Relaxed structures: R32 Ni3Se2(10-11) on Pnma Ni3B(010)

5 cells of Ni3Se2(10-11) on 4 of Ni3B(010), with [1-10-1] along [001]; the film is strained by +3.4% and −1.9% in the plane and −0.4% along its normal. The learned potential PET-MAD placed the film on the substrate, for up to three pairs of terminations. DFT then relaxed up to 6 Å on each side of the interface, with the rest of the substrate held and the rest of the film rigid, and the same atoms of each slab alone.

The interface (32 B, 141 Ni and 30 Se atoms), relaxed in r2SCAN+rVV10:
203
Lattice="4.3277 0 0 0 20.5568 0 0 0 38.4" pbc="T T F"
Ni 2.721 2.408 7.298
Ni 3.766 4.976 7.295
Ni 2.721 7.547 7.298
Ni 3.766 10.116 7.295
Ni 2.721 12.686 7.298
Ni 3.766 15.255 7.295
Ni 2.721 17.825 7.298
Ni 3.766 20.394 7.295
B 1.995 0.619 7.444
B 0.165 3.189 7.442
B 1.995 5.758 7.444
B 0.165 8.328 7.442
B 1.995 10.897 7.444
B 0.165 13.467 7.442
B 1.995 16.037 7.444
B 0.165 18.607 7.442
Ni 0.641 1.612 8.393
Ni 1.517 4.181 8.393
Ni 0.641 6.751 8.393
Ni 1.517 9.32 8.393
Ni 0.641 11.891 8.393
Ni 1.517 14.46 8.393
Ni 0.641 17.03 8.393
Ni 1.517 19.599 8.393
Ni 2.816 0.917 9.331
Ni 3.67 3.49 9.33
Ni 2.816 6.056 9.331
Ni 3.67 8.63 9.33
Ni 2.816 11.196 9.331
Ni 3.67 13.769 9.33
Ni 2.816 16.335 9.331
Ni 3.67 18.908 9.33
Ni 0.572 0.148 10.514
B 4.072 1.964 10.543
Ni 1.59 2.716 10.513
B 2.414 4.532 10.548
Ni 0.572 5.287 10.514
B 4.072 7.103 10.543
Ni 1.59 7.855 10.513
B 2.414 9.671 10.548
Ni 0.572 10.426 10.514
B 4.072 12.242 10.543
Ni 1.59 12.994 10.513
B 2.414 14.81 10.548
Ni 0.572 15.566 10.514
B 4.072 17.381 10.543
Ni 1.59 18.133 10.513
B 2.414 19.95 10.548
Ni 2.833 0.927 11.757
Ni 3.658 3.496 11.757
Ni 2.833 6.066 11.757
Ni 3.658 8.635 11.757
Ni 2.833 11.205 11.757
Ni 3.658 13.775 11.757
Ni 2.833 16.344 11.757
Ni 3.658 18.914 11.757
Ni 0.669 1.643 12.565
Ni 1.495 4.213 12.565
Ni 0.669 6.782 12.565
Ni 1.495 9.352 12.565
Ni 0.669 11.921 12.565
Ni 1.495 14.491 12.565
Ni 0.669 17.061 12.565
Ni 1.495 19.63 12.565
B 1.898 0.605 13.796
Ni 2.729 2.431 13.796
B 0.266 3.174 13.796
Ni 3.763 5.001 13.796
B 1.898 5.744 13.796
Ni 2.729 7.57 13.796
B 0.266 8.313 13.796
Ni 3.763 10.14 13.796
B 1.898 10.883 13.796
Ni 2.729 12.71 13.796
B 0.266 13.453 13.796
Ni 3.763 15.279 13.796
B 1.898 16.022 13.796
Ni 2.729 17.849 13.796
B 0.266 18.592 13.796
Ni 3.763 20.419 13.796
Ni 0.693 1.647 15.027
Ni 1.513 4.205 15.017
Ni 0.689 6.787 15.017
Ni 1.486 9.356 15.028
Ni 0.663 11.931 15.027
Ni 0.656 17.041 15.03
Ni 1.486 19.65 15.025
Ni 1.457 14.495 15.05
Ni 2.863 0.932 15.834
Ni 3.682 3.484 15.815
Ni 2.86 6.054 15.808
Ni 3.654 8.623 15.81
Ni 2.826 11.201 15.827
Ni 3.647 18.906 15.802
Ni 3.614 13.763 15.861
Ni 2.823 16.311 15.861
B 2.509 4.538 17.043
Ni 0.625 5.275 17.036
B 4.113 7.082 17.009
B 2.429 9.649 17.04
Ni 1.571 18.119 17.022
B 2.412 19.984 17.039
Ni 0.592 0.189 17.077
B 4.085 1.975 17.076
Ni 1.636 2.701 17.069
Ni 1.612 7.825 17.065
Ni 0.547 10.401 17.06
B 4.028 12.223 17.088
Ni 1.54 12.965 17.094
B 2.387 14.792 17.122
Ni 0.522 15.552 17.148
B 4 17.377 17.089
Ni 3.651 8.559 18.25
Ni 3.657 19.002 18.183
Ni 2.918 0.957 18.338
Ni 3.747 3.486 18.275
Ni 2.947 6.084 18.256
Ni 2.778 11.171 18.267
Ni 3.608 13.732 18.324
Ni 2.729 16.33 18.342
Ni 1.629 4.227 18.966
Ni 1.528 19.506 18.959
Ni 0.807 6.677 19.094
Ni 1.5 9.327 19.06
Ni 1.427 14.346 19.145
Ni 0.476 17.243 19.088
Ni 0.809 1.711 19.209
Ni 0.553 11.757 19.151
Ni 3.618 9.89 20.266
Se 2.303 12.452 20.36
Ni 2.99 2.81 20.513
Ni 3.026 7.253 20.458
Ni 3.741 15.232 20.481
Se 1.656 16.213 20.596
Ni 3.388 19.256 20.554
Se 0.626 3.962 20.85
Se 0.826 8.179 20.844
Se 0.931 20.522 20.778
Ni 1.423 10.434 21.426
Ni 1.275 18.311 21.529
Ni 1.022 6.047 21.666
Ni 1.43 14.23 21.71
Ni 1.007 1.945 21.805
Ni 2.127 3.996 22.699
Se 3.203 6.074 22.696
Ni 2.237 8.209 22.705
Se 3.489 10.248 22.669
Ni 2.456 12.293 22.742
Ni 2.462 16.312 22.746
Se 3.474 18.367 22.727
Ni 2.241 20.365 22.693
Se 3.211 1.913 22.805
Se 3.652 14.287 22.763
Se 1.208 12.281 24.748
Ni 3.277 3.039 24.837
Se 1.092 4.077 24.787
Ni 3.304 7.134 24.807
Se 1.13 8.188 24.765
Ni 3.374 11.249 24.833
Ni 3.4 15.361 24.844
Se 1.224 16.399 24.755
Ni 3.329 19.457 24.814
Se 1.143 20.496 24.77
Ni 1.187 2.014 25.859
Ni 1.187 6.125 25.859
Ni 1.187 10.237 25.859
Ni 1.187 14.348 25.859
Ni 1.187 18.459 25.859
Se 3.382 1.979 26.902
Ni 2.253 4.062 26.891
Se 3.382 6.09 26.902
Ni 2.253 8.173 26.891
Se 3.382 10.201 26.902
Ni 2.253 12.285 26.891
Se 3.382 14.313 26.902
Ni 2.253 16.396 26.891
Se 3.382 18.424 26.902
Ni 2.253 20.508 26.891
Se 1.11 0.059 28.918
Se 1.11 4.17 28.918
Se 1.11 8.281 28.918
Se 1.11 12.393 28.918
Se 1.11 16.504 28.918
Ni 3.33 3.035 28.954
Ni 3.33 7.147 28.954
Ni 3.33 11.258 28.954
Ni 3.33 15.37 28.954
Ni 3.33 19.481 28.954
Ni 1.156 2.143 30.045
Ni 1.156 6.254 30.045
Ni 1.156 10.366 30.045
Ni 1.156 14.477 30.045
Ni 1.156 18.588 30.045
Ni 2.358 0.148 30.857
Ni 2.358 4.26 30.857
Ni 2.358 8.371 30.857
Ni 2.358 12.482 30.857
Ni 2.358 16.594 30.857
Se 3.326 2.189 31.17
Se 3.326 6.3 31.17
Se 3.326 10.412 31.17
Se 3.326 14.523 31.17
Se 3.326 18.634 31.17

The strained slab of R32 Ni3Se2(10-11) alone (45 Ni and 30 Se atoms), relaxed in r2SCAN+rVV10:
75
Lattice="4.3277 0 0 0 20.5568 0 0 0 24" pbc="T T F"
Se 1.354 3.961 6.684
Se 1.354 8.073 6.684
Se 1.354 12.184 6.684
Se 1.353 16.295 6.684
Se 1.354 20.407 6.684
Ni 3.527 3.057 6.978
Ni 3.527 7.168 6.978
Ni 3.526 11.28 6.977
Ni 3.526 15.391 6.977
Ni 3.527 19.502 6.977
Ni 1.301 1.92 7.827
Ni 1.301 6.031 7.827
Ni 1.3 10.142 7.827
Ni 1.3 14.254 7.827
Ni 1.301 18.365 7.827
Se 3.464 1.876 8.926
Ni 2.295 3.975 8.899
Se 3.464 5.987 8.926
Ni 2.294 8.086 8.899
Se 3.464 10.099 8.925
Ni 2.294 12.198 8.899
Se 3.464 14.21 8.925
Ni 2.294 16.309 8.899
Se 3.464 18.321 8.925
Ni 2.295 20.42 8.899
Se 1.173 4.023 10.934
Se 1.173 8.134 10.934
Se 1.173 12.245 10.934
Se 1.173 16.357 10.934
Se 1.173 20.468 10.934
Ni 3.352 2.982 10.985
Ni 3.351 7.093 10.985
Ni 3.351 11.204 10.985
Ni 3.351 15.316 10.984
Ni 3.352 19.427 10.985
Ni 1.204 1.969 12.024
Ni 1.204 6.081 12.024
Ni 1.204 10.192 12.024
Ni 1.204 14.303 12.024
Ni 1.204 18.415 12.024
Se 3.398 1.934 13.066
Ni 2.27 4.017 13.056
Se 3.398 6.045 13.066
Ni 2.27 8.129 13.056
Se 3.398 10.157 13.066
Ni 2.27 12.24 13.056
Se 3.398 14.268 13.066
Ni 2.27 16.351 13.056
Se 3.398 18.38 13.066
Ni 2.27 20.463 13.056
Se 1.126 0.014 15.083
Ni 3.346 2.991 15.118
Se 1.126 4.125 15.083
Ni 3.346 7.102 15.118
Se 1.126 8.237 15.083
Ni 3.346 11.213 15.118
Se 1.126 12.348 15.083
Ni 3.346 15.325 15.118
Se 1.126 16.459 15.083
Ni 3.346 19.436 15.118
Ni 1.172 2.098 16.21
Ni 1.172 6.21 16.21
Ni 1.172 10.321 16.21
Ni 1.172 14.432 16.21
Ni 1.172 18.544 16.21
Ni 2.375 0.104 17.022
Ni 2.375 4.215 17.022
Ni 2.375 8.326 17.022
Ni 2.375 12.438 17.022
Ni 2.375 16.549 17.022
Se 3.342 2.144 17.334
Se 3.342 6.255 17.334
Se 3.342 10.367 17.334
Se 3.342 14.478 17.334
Se 3.342 18.59 17.334

The interface (32 B, 141 Ni and 30 Se atoms), relaxed in r2SCAN+rVV10:
203
Lattice="4.3277 0 0 0 20.5568 0 0 0 38.4" pbc="T T F"
Ni 0.685 1.649 7.124
Ni 1.47 4.216 7.124
Ni 0.685 6.788 7.124
Ni 1.47 9.356 7.124
Ni 0.685 11.928 7.124
Ni 1.47 14.495 7.124
Ni 0.685 17.067 7.124
Ni 1.47 19.634 7.124
Ni 2.764 2.423 8.208
Ni 3.721 4.995 8.208
Ni 2.764 7.562 8.208
Ni 3.721 10.135 8.208
Ni 2.764 12.701 8.208
Ni 3.721 15.274 8.208
Ni 2.764 17.841 8.208
Ni 3.721 20.413 8.208
B 1.883 0.611 8.281
B 0.273 3.183 8.282
B 1.883 5.75 8.281
B 0.273 8.322 8.282
B 1.883 10.89 8.281
B 0.273 13.461 8.282
B 1.883 16.029 8.281
B 0.273 18.601 8.282
Ni 0.659 1.638 9.509
Ni 1.5 4.205 9.51
Ni 0.659 6.777 9.509
Ni 1.5 9.344 9.51
Ni 0.659 11.916 9.509
Ni 1.5 14.483 9.51
Ni 0.659 17.055 9.509
Ni 1.5 19.623 9.51
Ni 2.828 0.93 10.275
Ni 3.66 3.501 10.276
Ni 2.828 6.069 10.275
Ni 3.66 8.64 10.276
Ni 2.828 11.208 10.275
Ni 3.66 13.779 10.276
Ni 2.828 16.348 10.275
Ni 3.66 18.919 10.276
Ni 0.562 0.144 11.518
B 4.064 1.967 11.504
Ni 1.6 2.713 11.518
B 2.424 4.537 11.506
Ni 0.562 5.284 11.518
B 4.064 7.106 11.504
Ni 1.6 7.853 11.518
B 2.424 9.676 11.506
Ni 0.562 10.423 11.518
B 4.064 12.245 11.504
Ni 1.6 12.992 11.518
B 2.424 14.815 11.506
Ni 0.562 15.562 11.518
B 4.064 17.385 11.504
Ni 1.6 18.131 11.518
B 2.424 19.954 11.506
Ni 2.833 0.927 12.732
Ni 3.658 3.496 12.732
Ni 2.833 6.066 12.732
Ni 3.658 8.635 12.732
Ni 2.833 11.205 12.732
Ni 3.658 13.775 12.732
Ni 2.833 16.344 12.732
Ni 3.658 18.914 12.732
Ni 0.669 1.643 13.54
Ni 1.495 4.213 13.54
Ni 0.669 6.782 13.54
Ni 1.495 9.352 13.54
Ni 0.669 11.921 13.54
Ni 1.495 14.491 13.54
Ni 0.669 17.061 13.54
Ni 1.495 19.63 13.54
B 1.923 5.767 14.74
B 1.872 0.595 14.79
Ni 2.704 2.432 14.771
B 0.261 3.181 14.765
Ni 3.775 5.022 14.759
Ni 2.752 7.585 14.762
B 0.292 8.306 14.788
Ni 3.785 10.134 14.769
B 1.916 10.88 14.755
Ni 2.744 12.705 14.758
B 0.273 13.44 14.769
Ni 3.772 15.266 14.759
B 1.891 16.012 14.77
Ni 2.714 17.852 14.767
B 0.245 18.596 14.755
Ni 3.735 20.413 14.774
Ni 0.617 1.635 15.992
Ni 1.5 4.282 15.983
Ni 0.734 6.787 16.013
Ni 1.53 9.364 16.003
Ni 0.713 11.918 15.996
Ni 1.506 14.457 15.995
Ni 0.655 17.081 15.989
Ni 1.438 19.618 16.017
Ni 2.765 0.894 16.816
Ni 3.667 3.535 16.76
Ni 2.901 6.127 16.823
Ni 3.712 8.602 16.819
Ni 2.874 11.237 16.793
Ni 3.686 13.721 16.822
Ni 2.819 16.32 16.754
Ni 3.599 18.919 16.84
B 4.01 1.976 17.933
B 2.421 4.571 17.899
B 2.436 9.661 17.903
B 2.433 14.747 17.925
B 4.069 17.313 17.922
Ni 1.495 2.785 17.994
Ni 0.491 0.148 18.065
Ni 0.596 5.302 18.111
Ni 1.608 7.856 18.097
Ni 0.61 10.441 18.058
B 4.062 12.223 18.114
Ni 1.566 12.969 18.111
Ni 0.625 15.515 18.051
Ni 1.545 18.092 18.068
B 2.388 19.944 18.107
B 4.083 7.118 18.168
Ni 2.893 16.222 19.132
Ni 2.705 1.137 19.224
Ni 3.602 3.499 19.163
Ni 3.69 8.765 19.244
Ni 2.777 11.105 19.204
Ni 2.799 5.99 19.275
Ni 3.682 13.824 19.294
Ni 3.649 18.684 19.289
Ni 1.545 19.677 20.013
Ni 0.623 6.945 20.229
Ni 1.146 2.683 20.442
Ni 0.484 11.733 20.359
Ni 0.543 15.768 20.648
Se 3.866 0.039 20.788
Se 2.294 8.469 20.929
Se 2.463 12.732 20.883
Se 2.59 4.366 20.975
Se 2.441 17.025 21.091
Ni 3.274 2.217 21.564
Ni 2.719 10.575 21.713
Ni 2.77 14.809 21.718
Ni 2.808 6.451 21.819
Ni 2.857 18.969 22.066
Ni 3.803 8.524 22.817
Se 0.548 10.591 22.801
Ni 3.835 12.659 22.78
Se 0.621 14.714 22.844
Se 0.894 2.325 22.86
Ni 3.961 4.332 22.857
Se 0.598 6.448 22.874
Ni 3.906 16.779 22.899
Ni 4.037 0.349 23.049
Se 0.718 18.813 23.112
Se 2.804 4.453 24.927
Se 2.74 8.575 24.929
Se 2.75 12.681 24.912
Se 2.76 0.384 24.979
Ni 0.652 3.418 24.98
Ni 0.578 7.537 24.974
Ni 0.585 11.639 24.952
Ni 0.613 15.747 24.983
Se 2.764 16.784 24.952
Ni 0.625 19.904 25.096
Ni 2.784 2.414 26.032
Ni 2.784 6.526 26.032
Ni 2.784 10.637 26.032
Ni 2.784 14.748 26.032
Ni 2.784 18.86 26.032
Ni 3.85 0.351 27.064
Se 0.651 2.379 27.075
Ni 3.85 4.462 27.064
Se 0.651 6.49 27.075
Ni 3.85 8.574 27.064
Se 0.651 10.602 27.075
Ni 3.85 12.685 27.064
Se 0.651 14.713 27.075
Ni 3.85 16.796 27.064
Se 0.651 18.824 27.075
Se 2.707 0.459 29.091
Ni 0.599 3.436 29.127
Se 2.707 4.57 29.091
Ni 0.599 7.547 29.127
Se 2.707 8.681 29.091
Ni 0.599 11.658 29.127
Se 2.707 12.793 29.091
Ni 0.599 15.77 29.127
Se 2.707 16.904 29.091
Ni 0.599 19.881 29.127
Ni 2.753 2.543 30.218
Ni 2.753 6.655 30.218
Ni 2.753 10.766 30.218
Ni 2.753 14.877 30.218
Ni 2.753 18.989 30.218
Ni 3.955 0.549 31.03
Ni 3.955 4.66 31.03
Ni 3.955 8.771 31.03
Ni 3.955 12.883 31.03
Ni 3.955 16.994 31.03
Se 0.595 2.589 31.343
Se 0.595 6.7 31.343
Se 0.595 10.812 31.343
Se 0.595 14.923 31.343
Se 0.595 19.035 31.343

The interface (32 B, 141 Ni and 30 Se atoms), relaxed in r2SCAN+rVV10:
203
Lattice="4.3277 0 0 0 20.5568 0 0 0 38.4" pbc="T T F"
Ni 2.884 0.912 7.157
Ni 3.607 3.484 7.157
Ni 2.884 6.051 7.157
Ni 3.607 8.623 7.157
Ni 2.884 11.191 7.157
Ni 3.607 13.762 7.157
Ni 2.884 16.33 7.157
Ni 3.607 18.901 7.157
Ni 0.711 1.646 7.735
Ni 1.454 4.216 7.738
Ni 0.711 6.785 7.735
Ni 1.454 9.355 7.738
Ni 0.711 11.924 7.735
Ni 1.454 14.494 7.738
Ni 0.711 17.063 7.735
Ni 1.454 19.634 7.738
B 1.888 0.588 8.989
Ni 2.706 2.427 9.043
B 0.274 3.156 8.988
Ni 3.786 4.996 9.043
B 1.888 5.727 8.989
Ni 2.706 7.566 9.043
B 0.274 8.296 8.988
Ni 3.786 10.135 9.043
B 1.888 10.867 8.989
Ni 2.706 12.705 9.043
B 0.274 13.435 8.988
Ni 3.786 15.275 9.043
B 1.888 16.006 8.989
Ni 2.706 17.844 9.043
B 0.274 18.574 8.988
Ni 3.786 20.414 9.043
Ni 0.661 1.637 10.241
Ni 1.501 4.207 10.241
Ni 0.661 6.777 10.241
Ni 1.501 9.346 10.241
Ni 0.661 11.916 10.241
Ni 1.501 14.485 10.241
Ni 0.661 17.055 10.241
Ni 1.501 19.625 10.241
Ni 2.826 0.929 11.043
Ni 3.664 3.499 11.043
Ni 2.826 6.068 11.043
Ni 3.664 8.638 11.043
Ni 2.826 11.207 11.043
Ni 3.664 13.777 11.043
Ni 2.826 16.346 11.043
Ni 3.664 18.917 11.043
Ni 0.565 0.138 12.266
B 4.061 1.965 12.266
Ni 1.599 2.708 12.266
B 2.43 4.535 12.266
Ni 0.565 5.278 12.266
B 4.061 7.104 12.266
Ni 1.599 7.847 12.266
B 2.43 9.674 12.266
Ni 0.565 10.417 12.266
B 4.061 12.243 12.266
Ni 1.599 12.986 12.266
B 2.43 14.813 12.266
Ni 0.565 15.556 12.266
B 4.061 17.383 12.266
Ni 1.599 18.126 12.266
B 2.43 19.952 12.266
Ni 2.833 0.927 13.497
Ni 3.658 3.496 13.497
Ni 2.833 6.066 13.497
Ni 3.658 8.635 13.497
Ni 2.833 11.205 13.497
Ni 3.658 13.775 13.497
Ni 2.833 16.344 13.497
Ni 3.658 18.914 13.497
Ni 0.677 1.648 14.3
Ni 1.492 4.215 14.307
Ni 0.667 6.778 14.305
Ni 1.484 9.353 14.309
Ni 0.665 11.917 14.302
Ni 1.496 14.492 14.292
Ni 0.68 17.073 14.289
Ni 1.498 19.638 14.292
B 1.911 0.61 15.521
Ni 2.738 2.438 15.534
B 0.272 3.167 15.527
Ni 3.764 4.993 15.548
B 1.885 5.738 15.544
Ni 2.71 7.575 15.532
B 0.246 8.307 15.53
Ni 3.737 10.132 15.547
B 1.869 10.868 15.546
Ni 2.703 12.705 15.543
B 0.258 13.462 15.518
Ni 3.777 15.302 15.5
B 1.914 16.036 15.508
Ni 2.746 17.866 15.526
B 0.286 18.601 15.516
Ni 3.79 20.433 15.529
Ni 1.498 14.53 16.743
Ni 0.689 17.08 16.743
Ni 0.69 1.66 16.774
Ni 1.497 4.19 16.774
Ni 0.647 6.789 16.772
Ni 1.456 9.331 16.786
Ni 0.612 11.919 16.753
Ni 1.536 19.633 16.751
Ni 3.672 13.838 17.514
Ni 2.86 16.357 17.548
Ni 2.845 0.929 17.562
Ni 3.665 3.479 17.64
Ni 2.798 6.075 17.556
Ni 3.61 8.6 17.613
Ni 2.751 11.189 17.619
Ni 3.725 18.947 17.587
B 4.002 12.28 18.627
B 4.085 17.395 18.642
B 4.04 1.933 18.684
B 2.395 4.517 18.655
B 2.4 9.653 18.736
Ni 1.576 13.009 18.743
B 2.518 14.881 18.749
B 2.505 19.951 18.702
Ni 0.53 5.246 18.808
B 3.936 7.089 18.806
Ni 0.442 10.441 18.789
Ni 1.684 18.157 18.782
Ni 0.627 0.091 18.86
Ni 1.601 2.694 18.915
Ni 1.503 7.787 18.887
Ni 0.644 15.587 18.861
Ni 3.622 13.741 19.972
Ni 2.896 0.803 20.061
Ni 2.773 5.901 20.057
Ni 2.989 16.406 20.08
Ni 3.522 8.548 20.168
Se 1.291 9.618 20.81
Se 0.793 1.337 20.912
Se 0.969 17.625 20.873
Se 1.378 13.338 20.992
Se 0.665 5.293 21.071
Ni 1.317 7.453 21.615
Ni 1.246 15.517 21.717
Ni 1.301 19.746 21.699
Ni 1.247 3.302 21.946
Ni 1.33 11.451 22.214
Ni 2.318 1.199 22.805
Ni 2.356 5.404 22.77
Se 3.491 7.436 22.814
Se 3.437 15.607 22.84
Ni 2.324 17.635 22.787
Se 3.413 19.706 22.772
Se 3.366 3.267 22.933
Ni 2.404 9.414 22.901
Se 3.504 11.465 23.017
Ni 2.418 13.566 23.001
Ni 3.356 0.179 24.928
Se 1.189 1.238 24.898
Se 1.204 5.386 24.897
Se 1.206 9.463 24.922
Ni 3.367 16.667 24.95
Se 1.203 17.701 24.891
Ni 3.354 4.344 24.972
Ni 3.388 8.425 24.969
Ni 3.378 12.56 25.03
Se 1.177 13.617 24.958
Ni 1.217 3.319 26.004
Ni 1.217 7.431 26.004
Ni 1.217 11.542 26.004
Ni 1.217 15.653 26.004
Ni 1.217 19.765 26.004
Ni 2.283 1.256 27.036
Se 3.412 3.284 27.046
Ni 2.283 5.367 27.036
Se 3.412 7.396 27.046
Ni 2.283 9.479 27.036
Se 3.412 11.507 27.046
Ni 2.283 13.59 27.036
Se 3.412 15.618 27.046
Ni 2.283 17.701 27.036
Se 3.412 19.73 27.046
Ni 3.36 0.23 29.099
Se 1.14 1.364 29.063
Ni 3.36 4.341 29.099
Se 1.14 5.475 29.063
Ni 3.36 8.452 29.099
Se 1.14 9.587 29.063
Ni 3.36 12.564 29.099
Se 1.14 13.698 29.063
Ni 3.36 16.675 29.099
Se 1.14 17.809 29.063
Ni 1.186 3.448 30.19
Ni 1.186 7.56 30.19
Ni 1.186 11.671 30.19
Ni 1.186 15.782 30.19
Ni 1.186 19.894 30.19
Ni 2.388 1.454 31.002
Ni 2.388 5.565 31.002
Ni 2.388 9.677 31.002
Ni 2.388 13.788 31.002
Ni 2.388 17.899 31.002
Se 3.356 3.494 31.315
Se 3.356 7.606 31.315
Se 3.356 11.717 31.315
Se 3.356 15.828 31.315
Se 3.356 19.94 31.315
